Relaxed point defects in TeSe2Ca3 (Immm)

Each is one defect in a periodic cell, named by the atoms that it adds and removes. Nearby atoms may have rearranged, and its site needn't be the most stable one. Unless it was free, the lattice is the bulk crystal's, which may come from another functional.

One Se vacancy (Ca24Se15Te8, charge +2), loosely relaxed in r2SCAN+rVV10:
47
Lattice="8.5428 0 -6.0817 -8.5428 0 -6.0817 0 12.8583 0" pbc="T T T"
Se -2.123 2.141 -9.176
Se 2.127 2.141 -9.175
Te -2.097 6.376 -9.173
Te 2.102 6.378 -9.175
Ca 0.002 8.707 -9.138
Se -2.124 10.729 -9.145
Se 2.128 10.729 -9.146
Ca 0.003 12.849 -9.126
Ca 0.003 4.109 -8.9
Te 0.001 0.051 -6.086
Ca -6.22 2.146 -6.088
Ca 6.219 2.142 -6.087
Ca -2.155 2.273 -6.086
Ca 2.161 2.271 -6.088
Se -4.298 4.322 -6.087
Se 0.003 4.303 -6.085
Se 4.302 4.321 -6.087
Ca -2.134 6.454 -6.084
Ca 2.138 6.454 -6.085
Ca -6.198 6.638 -6.086
Ca 6.198 6.64 -6.087
Se 0.003 8.516 -6.086
Se -4.198 8.619 -6.086
Se 4.2 8.619 -6.086
Ca -6.429 10.615 -6.086
Ca -2.053 10.581 -6.087
Ca 2.058 10.583 -6.087
Ca 6.429 10.613 -6.086
Te -4.197 12.803 -6.089
Te 4.201 12.803 -6.089
Ca 0.002 4.109 -3.272
Se -2.123 2.141 -2.999
Se 2.127 2.141 -2.999
Ca -4.269 4.147 -3.047
Ca 4.273 4.146 -3.047
Te -2.095 6.376 -2.998
Te 2.101 6.377 -2.996
Ca -4.268 8.728 -3.044
Ca 0.002 8.706 -3.034
Ca 4.274 8.728 -3.047
Se -2.124 10.73 -3.028
Se 2.128 10.729 -3.027
Ca -4.268 12.822 -3.046
Ca 0.003 12.849 -3.049
Ca 4.273 12.823 -3.049
Te 0 0.123 -0.006
Se 0.002 8.523 -0.005

One Se vacancy (Ca24Se15Te8, charge +1, atomic moments summing to 0.2 μB), relaxed in r2SCAN+rVV10:
47
Lattice="8.5428 0 -6.0817 -8.5428 0 -6.0817 0 12.8583 0" pbc="T T T"
Se -2.129 2.13 -9.146
Se 2.133 2.13 -9.146
Te -2.111 6.401 -9.15
Te 2.115 6.401 -9.149
Ca 0.002 8.712 -9.129
Se -2.131 10.73 -9.134
Se 2.135 10.73 -9.134
Ca 0.002 12.853 -9.128
Ca 0.002 4.122 -9.001
Te 0.001 0.024 -6.087
Ca -6.359 2.251 -6.087
Ca -2.15 2.274 -6.087
Ca 2.153 2.274 -6.087
Ca 6.363 2.251 -6.087
Se -4.285 4.314 -6.087
Se 0.002 4.298 -6.085
Se 4.288 4.314 -6.087
Ca -2.135 6.445 -6.085
Ca 2.139 6.445 -6.085
Ca -6.297 6.53 -6.085
Ca 6.3 6.53 -6.086
Se 0.002 8.541 -6.086
Se -4.243 8.576 -6.087
Se 4.247 8.576 -6.087
Ca -6.418 10.598 -6.086
Ca -2.106 10.586 -6.086
Ca 2.109 10.587 -6.087
Ca 6.421 10.598 -6.086
Te -4.252 12.855 -6.089
Te 4.255 12.855 -6.089
Ca 0.002 4.122 -3.17
Se -2.129 2.129 -3.028
Se 2.133 2.13 -3.028
Ca -4.269 4.143 -3.046
Ca 4.273 4.143 -3.046
Te -2.11 6.401 -3.021
Te 2.113 6.4 -3.02
Ca -4.269 8.717 -3.046
Ca 0.002 8.712 -3.045
Ca 4.273 8.717 -3.046
Se -2.131 10.73 -3.039
Se 2.135 10.731 -3.039
Ca -4.269 12.841 -3.048
Ca 4.274 12.842 -3.048
Ca 0.002 12.853 -3.048
Te 0.001 0.047 -0.006
Se 0.002 8.533 -0.005

One Te vacancy (Ca24Se16Te7, charge +2), loosely relaxed in r2SCAN+rVV10:
47
Lattice="8.5428 0 -6.0817 -8.5428 0 -6.0817 0 12.8583 0" pbc="T T T"
Se -2.104 2.086 -9.195
Se 2.109 2.086 -9.194
Se -2.104 10.771 -9.194
Se 2.109 10.77 -9.194
Ca 0.003 -0.001 -9.071
Ca 0.002 4.151 -9.128
Te -2.13 6.428 -9.141
Te 2.135 6.428 -9.141
Ca 0.003 8.706 -9.126
Te -4.356 -0.001 -6.088
Te 4.359 0 -6.087
Ca -2.136 2.28 -6.085
Ca 2.141 2.281 -6.087
Ca -6.284 2.424 -6.086
Ca 6.287 2.425 -6.086
Se -4.213 4.335 -6.086
Se 0.002 4.267 -6.086
Se 4.216 4.336 -6.086
Ca -6.408 6.428 -6.086
Ca -2.072 6.428 -6.087
Ca 2.076 6.428 -6.087
Ca 6.411 6.429 -6.087
Se -4.213 8.52 -6.085
Se 4.216 8.519 -6.086
Se 0.002 8.59 -6.086
Ca -6.283 10.432 -6.084
Ca 6.286 10.431 -6.085
Ca -2.137 10.577 -6.085
Ca 2.142 10.576 -6.085
Te 0.005 12.857 -6.088
Ca 0.003 0 -3.103
Ca 4.274 -0.001 -3.047
Se -2.105 2.085 -2.977
Se 2.109 2.086 -2.977
Ca 0.003 4.15 -3.047
Ca -4.268 4.164 -3.046
Ca 4.274 4.163 -3.046
Te -2.128 6.428 -3.034
Te 2.137 6.427 -3.033
Ca -4.268 8.693 -3.044
Ca 0.003 8.705 -3.046
Ca 4.274 8.693 -3.045
Se -2.103 10.771 -2.976
Se 2.108 10.77 -2.977
Ca -4.269 12.857 -3.047
Se 0.002 4.241 -0.004
Se 0.002 8.617 -0.004

One Te vacancy (Ca24Se16Te7, charge +1, atomic moments summing to 0.2 μB), loosely relaxed in r2SCAN+rVV10:
47
Lattice="8.5428 0 -6.0817 -8.5428 0 -6.0817 0 12.8583 0" pbc="T T T"
Ca 0.002 -0.001 -9.178
Se -2.114 2.099 -9.166
Se 2.118 2.1 -9.166
Se -2.114 10.757 -9.165
Se 2.118 10.757 -9.166
Ca 0.002 4.149 -9.123
Te -2.138 6.429 -9.132
Te 2.144 6.428 -9.131
Ca 0.003 8.707 -9.122
Te -4.319 -0.001 -6.085
Te 0.005 -0.001 -6.089
Te 4.32 -0.001 -6.085
Ca -6.387 2.309 -6.086
Ca -2.132 2.273 -6.086
Ca 2.136 2.274 -6.086
Ca 6.389 2.309 -6.086
Se -4.261 4.294 -6.086
Se 0.002 4.29 -6.086
Se 4.265 4.295 -6.086
Ca -6.405 6.428 -6.087
Ca -2.118 6.428 -6.087
Ca 2.122 6.429 -6.087
Ca 6.409 6.428 -6.087
Se -4.261 8.563 -6.085
Se 0.002 8.566 -6.086
Se 4.265 8.562 -6.085
Ca -6.387 10.548 -6.086
Ca 6.389 10.548 -6.085
Ca -2.132 10.583 -6.086
Ca 2.136 10.582 -6.086
Ca 0.004 4.149 -3.05
Ca -4.269 -0.001 -3.045
Ca 0.002 -0.001 -2.997
Ca 4.274 -0.001 -3.045
Se -2.114 2.1 -3.006
Se 2.118 2.099 -3.006
Ca -4.269 4.144 -3.045
Ca 4.275 4.143 -3.045
Te -2.136 6.428 -3.043
Te 2.149 6.428 -3.045
Ca -4.269 8.712 -3.045
Ca 0.004 8.706 -3.05
Ca 4.275 8.713 -3.045
Se -2.114 10.756 -3.006
Se 2.118 10.757 -3.006
Se 0.002 4.271 -0.004
Se 0.002 8.585 -0.004

One Ca vacancy (Ca23Se16Te8, charge -2), relaxed in r2SCAN+rVV10:
47
Lattice="8.5428 0 -6.0817 -8.5428 0 -6.0817 0 12.8583 0" pbc="T T T"
Ca -0.002 0.118 -9.127
Se -2.207 2.067 -9.127
Se 2.204 2.068 -9.127
Ca -4.223 4.141 -9.128
Ca 4.219 4.142 -9.127
Te -2.11 6.419 -9.126
Te 2.1 6.416 -9.126
Ca -4.234 8.688 -9.126
Ca -0.002 8.671 -9.125
Ca 4.228 8.686 -9.125
Se -2.118 10.741 -9.126
Se 2.113 10.741 -9.126
Ca -2.096 2.322 -6.163
Ca 2.092 2.321 -6.163
Te -4.276 -0.001 -6.088
Te 4.266 -0.001 -6.088
Se -4.273 4.302 -6.086
Se 4.269 4.302 -6.086
Ca -6.446 6.39 -6.059
Ca -2.099 6.387 -6.112
Ca 2.097 6.389 -6.113
Ca 6.444 6.388 -6.06
Se -4.273 8.558 -6.085
Se -0.003 8.566 -6.073
Se 4.269 8.558 -6.085
Ca -6.399 10.573 -6.075
Ca -2.149 10.574 -6.093
Ca 2.144 10.573 -6.094
Ca 6.393 10.573 -6.076
Te -0.003 12.843 -6.085
Ca -6.452 2.322 -6.012
Ca 6.447 2.322 -6.013
Se -0.001 4.316 -5.96
Ca -4.272 0.017 -3.047
Ca -0.003 0.038 -3.046
Ca 4.266 0.018 -3.047
Se -2.147 2.12 -3.044
Se 2.142 2.12 -3.045
Ca -0.003 4.155 -3.046
Te -2.166 6.449 -3.045
Te 2.164 6.448 -3.046
Ca -0.002 8.695 -3.044
Se -2.131 10.728 -3.044
Se 2.125 10.728 -3.045
Se -0.002 4.317 -0.131
Se -0.003 8.566 -0.015
Te -0.004 12.843 -0.008

One Ca vacancy (Ca23Se16Te8, charge -1, atomic moments summing to 0.6 μB), relaxed in r2SCAN+rVV10:
47
Lattice="8.5428 0 -6.0817 -8.5428 0 -6.0817 0 12.8583 0" pbc="T T T"
Ca -0.002 0.132 -9.128
Se -2.202 2.073 -9.127
Se 2.197 2.073 -9.127
Ca -4.23 4.089 -9.127
Ca 4.226 4.09 -9.127
Te -1.984 6.359 -9.127
Te 1.98 6.359 -9.126
Ca -4.231 8.733 -9.126
Ca 4.228 8.733 -9.126
Ca -0.002 8.773 -9.127
Se 2.126 10.75 -9.126
Se -2.131 10.75 -9.126
Ca -2.095 2.314 -6.158
Ca 2.091 2.315 -6.157
Te -4.277 0.001 -6.088
Te 4.267 0.001 -6.088
Se -4.273 4.309 -6.085
Se 4.27 4.309 -6.085
Ca -6.444 6.387 -6.094
Ca -2.102 6.387 -6.077
Ca 2.099 6.387 -6.077
Ca 6.441 6.387 -6.094
Se -4.274 8.539 -6.085
Se 4.269 8.539 -6.085
Se -0.002 8.56 -6.075
Ca -6.4 10.584 -6.086
Ca -2.148 10.584 -6.084
Ca 2.143 10.584 -6.085
Ca 6.395 10.584 -6.086
Te -0.002 12.843 -6.084
Ca -6.453 2.315 -6.015
Ca 6.448 2.314 -6.015
Se -0.002 4.33 -5.956
Ca -4.263 0.027 -3.047
Ca -0.003 0.035 -3.046
Ca 4.257 0.027 -3.047
Se -2.14 2.115 -3.045
Se 2.134 2.115 -3.045
Ca -0.003 4.139 -3.045
Te -2.219 6.446 -3.044
Te 2.215 6.445 -3.044
Ca -0.002 8.699 -3.045
Se -2.132 10.724 -3.045
Se 2.128 10.724 -3.045
Se -0.002 4.33 -0.134
Se -0.002 8.56 -0.014
Te -0.003 12.842 -0.008

One interstitial Se atom (Ca24Se17Te8, charge -2), relaxed in r2SCAN+rVV10:
49
Lattice="8.5428 0 -6.0817 -8.5428 0 -6.0817 0 12.8583 0" pbc="T T T"
Te 0.078 0.055 -12.06
Se 0.038 8.498 -12.092
Se -2.105 2.164 -9.195
Ca 0.023 4.139 -9.169
Te -2.114 6.344 -9.181
Se -2.188 10.728 -9.15
Se 2.132 2.151 -9.119
Ca -4.27 4.112 -9.117
Te 2.144 6.423 -9.145
Ca -0.056 8.671 -9.067
Ca -0.054 12.852 -9.03
Ca 4.271 8.679 -8.85
Se 1.739 10.728 -8.737
Se -4.27 8.219 -6.524
Te -4.269 0.385 -6.353
Te 4.273 0.003 -6.159
Ca -6.357 10.548 -6.201
Ca -2.188 10.55 -6.195
Ca 2.126 2.266 -6.103
Ca 6.42 2.266 -6.103
Ca -6.424 2.365 -6.105
Ca -2.116 2.367 -6.106
Se -4.271 4.339 -6.058
Se 0.021 4.322 -6.135
Se 4.272 4.299 -6.094
Ca -6.39 6.419 -6.124
Ca -2.15 6.419 -6.124
Ca 2.117 6.429 -6.105
Ca 6.428 6.428 -6.106
Te -0.075 0.057 -5.979
Se -0.038 8.498 -6.009
Se 4.273 8.542 -6.016
Ca 2.052 10.6 -5.992
Ca 6.492 10.6 -5.994
Se -4.276 10.622 -4.52
Ca 4.273 0.011 -3.152
Ca 4.273 8.647 -3.151
Ca -4.267 0.055 -3.141
Se 2.108 2.164 -3.113
Ca -0.02 4.14 -3.087
Te 2.116 6.346 -3.099
Te -2.143 6.423 -3.063
Se 2.19 10.729 -3.069
Se -2.129 2.153 -3.037
Ca -4.271 4.149 -3.039
Ca 0.056 8.671 -2.987
Ca 0.055 12.853 -2.949
Se -1.741 10.729 -2.661
Se -0.017 4.322 -0.054

One interstitial Se atom (Ca24Se17Te8, charge -1, atomic moments summing to 0.6 μB), relaxed in r2SCAN+rVV10:
49
Lattice="8.5428 0 -6.0817 -8.5428 0 -6.0817 0 12.8583 0" pbc="T T T"
Se -0.022 8.44 -12.106
Te 0.068 12.857 -12.094
Se -2.08 2.132 -9.168
Ca 4.296 0.208 -9.094
Se 2.114 2.154 -9.106
Ca -4.267 4.071 -9.089
Ca 0.018 4.166 -9.142
Ca 4.272 4.166 -9.114
Te -2.149 6.347 -9.146
Te 2.172 6.438 -9.13
Ca -0.049 8.622 -9.078
Ca 4.265 8.846 -9.119
Se -2.171 10.698 -9.124
Ca -0.014 12.812 -9.057
Se 1.847 10.64 -8.813
Te -4.234 0.521 -6.372
Se -4.27 8.269 -6.318
Ca -6.51 10.42 -6.227
Ca -2.086 10.46 -6.17
Ca 2.129 2.26 -6.073
Ca 6.425 2.26 -6.069
Ca -6.495 2.385 -6.072
Ca -2.015 2.405 -6.068
Se -4.266 4.31 -6.051
Se 0.066 4.343 -6.107
Se 4.273 4.27 -6.076
Se 8.497 4.33 -6.107
Ca -6.396 6.381 -6.094
Ca -2.143 6.389 -6.095
Ca 2.172 6.428 -6.096
Ca 6.369 6.414 -6.096
Se 4.274 8.547 -6.083
Te 4.275 12.843 -6.114
Te -0.053 0.006 -6.009
Se -0.004 8.457 -6.017
Ca 2.087 10.549 -6.015
Ca 6.453 10.552 -6.024
Se -4.339 11.112 -4.812
Se 2.095 2.132 -3.083
Ca -0.004 4.174 -3.056
Te 2.152 6.356 -3.063
Ca 4.276 8.637 -3.093
Se 2.17 10.698 -3.054
Ca 4.277 12.823 -3.147
Se -2.096 2.169 -3.02
Te -2.175 6.438 -3.047
Ca 0.034 8.625 -3.013
Ca 0.023 12.827 -2.978
Se -1.865 10.666 -2.769

One interstitial Te atom (Ca24Se16Te9, charge -2), loosely relaxed in r2SCAN+rVV10:
49
Lattice="8.5428 0 -6.0817 -8.5428 0 -6.0817 0 12.8583 0" pbc="T T T"
Te 0.078 0.079 -12.055
Se 0.032 8.47 -12.094
Se -2.112 2.167 -9.202
Ca 0 4.135 -9.166
Te -2.13 6.328 -9.176
Se -2.205 10.734 -9.189
Se 2.115 2.185 -9.116
Ca -4.27 4.103 -9.105
Ca 4.273 4.175 -9.112
Te 2.108 6.394 -9.137
Ca -0.085 8.644 -9.091
Ca -0.071 0.006 -9.031
Ca 4.267 8.501 -8.743
Se 1.626 10.714 -8.694
Se -4.27 8.208 -6.561
Te -4.268 0.419 -6.388
Ca -6.44 10.544 -6.304
Ca -2.109 10.546 -6.298
Te 4.272 0.004 -6.176
Ca 2.122 2.273 -6.098
Ca 6.423 2.274 -6.097
Ca -6.428 2.378 -6.104
Ca -2.109 2.382 -6.106
Se 0.02 4.327 -6.133
Se 4.272 4.297 -6.09
Ca -6.385 6.419 -6.119
Ca -2.156 6.418 -6.119
Ca 2.11 6.412 -6.094
Ca 6.435 6.41 -6.095
Te -0.075 0.077 -5.974
Se -4.271 4.344 -6.041
Se -0.034 8.47 -6.01
Se 4.273 8.524 -5.979
Ca 2.047 10.599 -5.998
Ca 6.496 10.601 -6.001
Te -4.28 10.613 -4.437
Ca 4.273 0.02 -3.173
Ca 4.273 8.65 -3.158
Ca -4.261 0.248 -3.117
Se 2.116 2.169 -3.119
Ca 0.005 4.14 -3.083
Te 2.133 6.334 -3.093
Te -2.108 6.398 -3.056
Se 2.206 10.734 -3.108
Se -2.108 2.19 -3.034
Ca 0.081 8.648 -3.011
Ca 0.076 0.009 -2.949
Se -1.63 10.722 -2.619
Se -0.015 4.325 -0.052

One interstitial Ca atom (Ca25Se16Te8, charge +2), loosely relaxed in r2SCAN+rVV10:
49
Lattice="8.5428 0 -6.0817 -8.5428 0 -6.0817 0 12.8583 0" pbc="T T T"
Ca 2.136 0.001 -10.362
Se -2.253 2.197 -9.102
Se 2.135 2.292 -9.054
Ca -0.034 4.215 -9.132
Te -2.155 6.43 -9.148
Te 2.136 6.43 -9.14
Ca -0.033 8.645 -9.132
Se 2.136 10.567 -9.055
Se -2.253 10.662 -9.102
Ca -0.574 0.001 -8.96
Ca -6.407 2.529 -6.305
Ca -6.407 10.33 -6.305
Te -4.189 0 -6.07
Te 0.002 0.001 -6.064
Te 4.27 0 -6.065
Te 8.461 0.001 -6.071
Ca 2.137 2.305 -6.083
Ca -2.101 2.368 -6.058
Ca 6.373 2.367 -6.057
Se -4.243 4.341 -6.095
Se 0.016 4.319 -6.101
Se 4.257 4.319 -6.101
Se 8.515 4.341 -6.095
Ca -6.407 6.43 -6.079
Ca -2.105 6.43 -6.108
Ca 2.137 6.43 -6.101
Ca 6.377 6.43 -6.108
Se -4.243 8.518 -6.095
Se 0.016 8.54 -6.101
Se 4.258 8.54 -6.101
Se 8.515 8.518 -6.095
Ca -2.101 10.492 -6.058
Ca 6.374 10.492 -6.057
Ca 2.136 10.555 -6.083
Ca 0.091 0 -3.056
Ca 4.183 0.001 -3.057
Se 2.137 2.14 -3.077
Ca 0.025 4.218 -3.086
Ca 4.248 4.217 -3.086
Te -2.115 6.43 -3.066
Ca -4.237 8.645 -3.05
Ca 0.025 8.642 -3.086
Ca 4.248 8.642 -3.086
Se 2.137 10.72 -3.077
Se -2.017 2.197 -3.02
Ca -4.238 4.214 -3.05
Te 2.138 6.429 -3.043
Se -2.017 10.663 -3.02
Ca -3.697 0.001 -2.878

Se in place of one Ca atom (Ca23Se17Te8, charge +2), relaxed in r2SCAN+rVV10:
48
Lattice="8.5428 0 -6.0817 -8.5428 0 -6.0817 0 12.8583 0" pbc="T T T"
Se -0.007 8.55 -12.148
Se -0.009 4.34 -11.834
Se -0.002 4.25 -9.208
Ca -0.013 0.007 -9.13
Se -2.014 2.266 -9.141
Se 1.992 2.266 -9.14
Te -1.996 6.245 -9.112
Te 1.98 6.247 -9.112
Ca -0.01 8.753 -9.12
Se -2.171 10.724 -9.128
Se 2.155 10.722 -9.128
Se -0.01 4.334 -6.269
Te -4.274 0.03 -6.094
Te -0.011 0.024 -6.094
Te 4.255 0.029 -6.094
Te 8.533 0.028 -6.086
Ca -6.396 2.285 -6.083
Ca -2.153 2.293 -6.113
Ca 2.134 2.294 -6.11
Ca 6.379 2.283 -6.082
Se -4.281 4.324 -6.084
Se 4.267 4.324 -6.083
Ca -6.369 6.479 -6.08
Ca -2.167 6.461 -6.06
Ca 2.151 6.459 -6.062
Ca 6.354 6.481 -6.079
Se -4.271 8.551 -6.08
Se -0.007 8.55 -6.091
Se 4.254 8.55 -6.082
Ca -6.43 10.6 -6.08
Ca -2.123 10.598 -6.09
Ca 2.106 10.598 -6.09
Ca 6.415 10.599 -6.08
Ca -0.007 4.137 -3.228
Ca -4.219 12.814 -3.053
Ca 4.202 12.815 -3.052
Ca -0.01 0.003 -3.049
Se -2.118 2.143 -3.045
Se 2.101 2.142 -3.045
Ca -4.252 4.117 -3.045
Ca 4.234 4.12 -3.044
Te -2.132 6.392 -3.021
Te 2.115 6.398 -3.024
Ca -4.235 8.744 -3.042
Ca -0.01 8.714 -3.039
Ca 4.224 8.744 -3.041
Se -2.137 10.729 -3.043
Se 2.121 10.728 -3.044

Se in place of one Ca atom (Ca23Se17Te8, charge -2), loosely relaxed in r2SCAN+rVV10:
48
Lattice="8.5428 0 -6.0817 -8.5428 0 -6.0817 0 12.8583 0" pbc="T T T"
Se -2.475 2.105 -9.129
Se 2.635 2.149 -9.11
Se 0.165 2.617 -9.136
Te -2.122 6.419 -9.13
Te 2.117 6.419 -9.131
Ca -0.006 8.648 -9.13
Ca -4.252 8.682 -9.13
Ca 4.23 8.696 -9.13
Se -2.172 10.713 -9.129
Se 2.131 10.743 -9.129
Ca -0.071 12.738 -9.129
Ca -2.082 2.379 -6.199
Ca 2.04 2.386 -6.23
Te -4.286 0.047 -6.087
Te 4.264 0.043 -6.088
Se -4.282 4.36 -6.085
Se 4.266 4.363 -6.082
Ca -6.45 6.433 -6.064
Ca -2.111 6.436 -6.116
Ca 2.09 6.432 -6.116
Ca 6.43 6.438 -6.059
Se -4.282 8.59 -6.087
Se -0.004 8.612 -6.091
Se 4.26 8.59 -6.091
Ca -6.396 10.609 -6.081
Ca -2.165 10.602 -6.094
Ca 2.147 10.611 -6.096
Ca 6.38 10.599 -6.083
Te -0.017 12.853 -6.078
Ca 6.466 2.38 -5.968
Ca -6.518 2.392 -5.896
Se -0.019 4.411 -5.902
Ca 0.008 0.084 -3.05
Se 2.109 2.153 -3.053
Se -2.115 2.15 -3.049
Ca 0.005 4.179 -3.049
Ca 4.206 4.237 -3.041
Ca -4.151 4.316 -3.042
Te 2.125 6.51 -3.05
Te -2.1 6.551 -3.046
Ca 0.021 8.753 -3.049
Se -2.109 10.728 -3.048
Se 2.122 10.746 -3.048
Ca -4.139 12.801 -3.048
Ca 4.161 12.857 -3.047
Se -0.02 4.416 -0.198
Se -0.003 8.61 -0.005
Te -0.013 12.849 -0.021

Se in place of one Ca atom (Ca23Se17Te8, charge -4), relaxed in r2SCAN+rVV10:
48
Lattice="8.5428 0 -6.0817 -8.5428 0 -6.0817 0 12.8583 0" pbc="T T T"
Se -0.002 8.587 -12.159
Se 0.007 3.258 -9.885
Ca 0.01 0.591 -9.129
Ca -4.304 4.136 -9.05
Ca 4.303 4.138 -9.051
Te -2.143 6.456 -9.139
Te 2.145 6.458 -9.134
Ca -4.232 8.71 -9.136
Ca 0.001 8.693 -9.105
Ca 4.23 8.713 -9.137
Se -2.132 10.732 -9.097
Se 2.13 10.737 -9.1
Se -2.666 1.888 -8.883
Se 2.677 1.886 -8.88
Ca -2.164 2.306 -6.109
Ca 2.167 2.305 -6.108
Se 0 4.343 -6.111
Ca -6.454 6.423 -6.087
Ca -2.104 6.397 -6.145
Ca 2.102 6.396 -6.143
Ca 6.446 6.427 -6.092
Se -4.278 8.585 -6.105
Se 0 8.586 -6.076
Se 4.276 8.584 -6.104
Ca -2.161 10.615 -6.126
Ca 2.162 10.616 -6.127
Te 0 12.852 -6.106
Se -4.305 4.347 -6.025
Se 4.304 4.347 -6.024
Ca -6.419 10.591 -6.009
Ca 6.415 10.593 -6.007
Te -4.348 12.841 -6.002
Te 4.348 12.84 -5.999
Ca -6.628 2.49 -5.694
Ca 6.632 2.493 -5.683
Ca -0.001 4.148 -3.277
Se -2.074 2.122 -3.095
Se 2.075 2.121 -3.089
Te -2.186 6.495 -3.108
Te 2.185 6.493 -3.106
Ca 0.001 0.073 -3.042
Ca 0.001 8.654 -3.047
Se -2.056 10.666 -3.04
Se 2.059 10.669 -3.04
Ca -4.058 12.741 -2.976
Ca 4.068 12.743 -2.979
Se -0.007 4.594 -0.597
Te 0 12.819 -0.013

Se in place of one Ca atom (Ca23Se17Te8, charge +1, atomic moments summing to 0.6 μB), relaxed in r2SCAN+rVV10:
48
Lattice="8.5428 0 -6.0817 -8.5428 0 -6.0817 0 12.8583 0" pbc="T T T"
Se -0.008 8.553 -12.149
Se -0.019 4.34 -11.837
Se -0.024 4.299 -9.323
Se -2.064 2.232 -9.153
Ca 0.048 0.048 -9.126
Se 2.266 2.011 -9.136
Te 1.934 6.207 -9.115
Te -2.217 6.493 -9.106
Ca -0.049 8.745 -9.117
Se 2.138 10.685 -9.127
Se -2.153 10.764 -9.127
Ca 2.138 2.284 -6.175
Se -0.012 4.325 -6.221
Te -4.247 0 -6.103
Te -0.012 0.017 -6.087
Te 8.533 0.021 -6.084
Ca -2.141 2.295 -6.138
Ca 6.37 2.266 -6.067
Se -4.285 4.32 -6.077
Se 4.266 4.321 -6.081
Ca -2.158 6.447 -6.074
Ca 2.13 6.442 -6.056
Ca -6.365 6.485 -6.078
Ca 6.335 6.491 -6.056
Se -0.008 8.551 -6.081
Se 4.227 8.557 -6.111
Ca -6.425 10.603 -6.073
Ca -2.124 10.59 -6.094
Ca 2.106 10.597 -6.093
Ca 6.407 10.597 -6.072
Te 4.26 12.856 -6.081
Ca -6.373 2.256 -6.025
Se -4.286 8.561 -6.047
Ca -0.003 4.143 -3.269
Ca 4.24 0.007 -3.054
Ca 0.018 0.021 -3.044
Se -2.08 2.139 -3.037
Se 2.12 2.158 -3.036
Ca -4.254 4.073 -3.041
Ca 4.252 4.155 -3.041
Te -2.163 6.395 -3.012
Te 2.088 6.408 -3.014
Ca -0.015 8.711 -3.034
Ca -4.238 8.75 -3.042
Ca 4.213 8.777 -3.038
Se -2.119 10.722 -3.04
Se 2.109 10.75 -3.04
Ca -4.213 12.819 -3.049

Se in place of one Ca atom (Ca23Se17Te8, charge -1, atomic moments summing to 0.6 μB), relaxed in r2SCAN+rVV10:
48
Lattice="8.5428 0 -6.0817 -8.5428 0 -6.0817 0 12.8583 0" pbc="T T T"
Se 0.06 2.857 -9.442
Ca -0.024 12.823 -9.178
Se -2.404 2.102 -9.075
Ca -4.303 4.27 -9.097
Te -2.097 6.418 -9.11
Te 2.098 6.419 -9.111
Ca -4.235 8.683 -9.126
Ca 0 8.667 -9.12
Ca 4.228 8.686 -9.126
Se -2.139 10.746 -9.134
Se 2.129 10.755 -9.134
Se 2.437 2.118 -9.045
Te -4.276 0.046 -6.088
Te 4.271 0.044 -6.091
Te 0.001 0.052 -6.131
Ca -2.114 2.379 -6.082
Ca 2.114 2.381 -6.06
Se -4.292 4.347 -6.055
Se 4.289 4.352 -6.054
Ca -2.1 6.432 -6.1
Ca 2.099 6.433 -6.101
Se -4.264 8.589 -6.083
Se 0 8.602 -6.076
Se 4.26 8.588 -6.084
Se 8.541 8.598 -6.081
Ca -6.395 10.589 -6.084
Ca -2.139 10.604 -6.1
Ca 2.137 10.606 -6.101
Ca 6.389 10.588 -6.085
Ca -6.472 2.344 -6.028
Ca 6.457 2.343 -6.036
Ca -6.426 6.455 -6.042
Ca 6.422 6.457 -6.04
Se -0.001 4.357 -5.945
Ca -0.004 0.052 -3.084
Ca -0.003 4.179 -3.069
Se -2.12 10.734 -3.058
Se 2.121 10.739 -3.057
Ca -4.181 12.785 -3.051
Ca 4.184 12.802 -3.052
Se -2.155 2.145 -3.033
Se 2.146 2.146 -3.024
Ca -4.224 4.29 -3.016
Te -2.116 6.508 -3.027
Te 2.122 6.495 -3.03
Ca 0.006 8.738 -3.04
Se -0.007 4.395 -0.175
Te -0.003 12.839 -0.056

Se in place of one Ca atom (Ca23Se17Te8, charge -3, atomic moments summing to 0.6 μB), relaxed in r2SCAN+rVV10:
48
Lattice="8.5428 0 -6.0817 -8.5428 0 -6.0817 0 12.8583 0" pbc="T T T"
Se -0.004 8.575 -12.145
Se 0.092 3.425 -10.186
Ca 0.006 0.502 -9.163
Ca 4.259 4.149 -9.054
Ca -4.268 4.156 -9.054
Te -2.134 6.457 -9.126
Te 2.141 6.471 -9.113
Ca -4.236 8.712 -9.119
Ca 0 8.703 -9.094
Ca 4.234 8.719 -9.123
Se -2.121 10.751 -9.092
Se 2.121 10.755 -9.096
Se -2.52 1.943 -8.909
Se 2.531 1.922 -8.882
Te -0.001 0.002 -6.102
Ca -2.164 2.301 -6.081
Ca 2.168 2.299 -6.07
Se -0.001 4.301 -6.107
Ca -6.438 6.425 -6.053
Ca -2.102 6.392 -6.127
Ca 2.1 6.391 -6.118
Ca 6.4 6.452 -6.071
Se -4.277 8.572 -6.087
Se 0 8.575 -6.056
Se 4.265 8.583 -6.083
Ca -2.151 10.598 -6.104
Ca 2.151 10.608 -6.104
Se -4.305 4.333 -6.024
Se 4.301 4.332 -6.018
Ca -6.415 10.576 -6.017
Ca 6.412 10.58 -6.013
Te -4.33 12.839 -5.998
Te 4.338 12.846 -5.994
Ca -6.532 2.389 -5.879
Ca 6.564 2.412 -5.813
Ca -0.008 4.144 -3.261
Te -2.178 6.477 -3.081
Te 2.165 6.471 -3.066
Ca -0.005 0.054 -3.045
Se -2.107 2.123 -3.039
Se 2.101 2.125 -3.029
Ca -0.001 8.675 -3.027
Se -2.082 10.691 -3.027
Se 2.083 10.695 -3.029
Ca -4.131 12.772 -2.966
Ca 4.141 12.778 -2.967
Se -0.04 4.578 -0.541
Te 0 12.804 -0.022
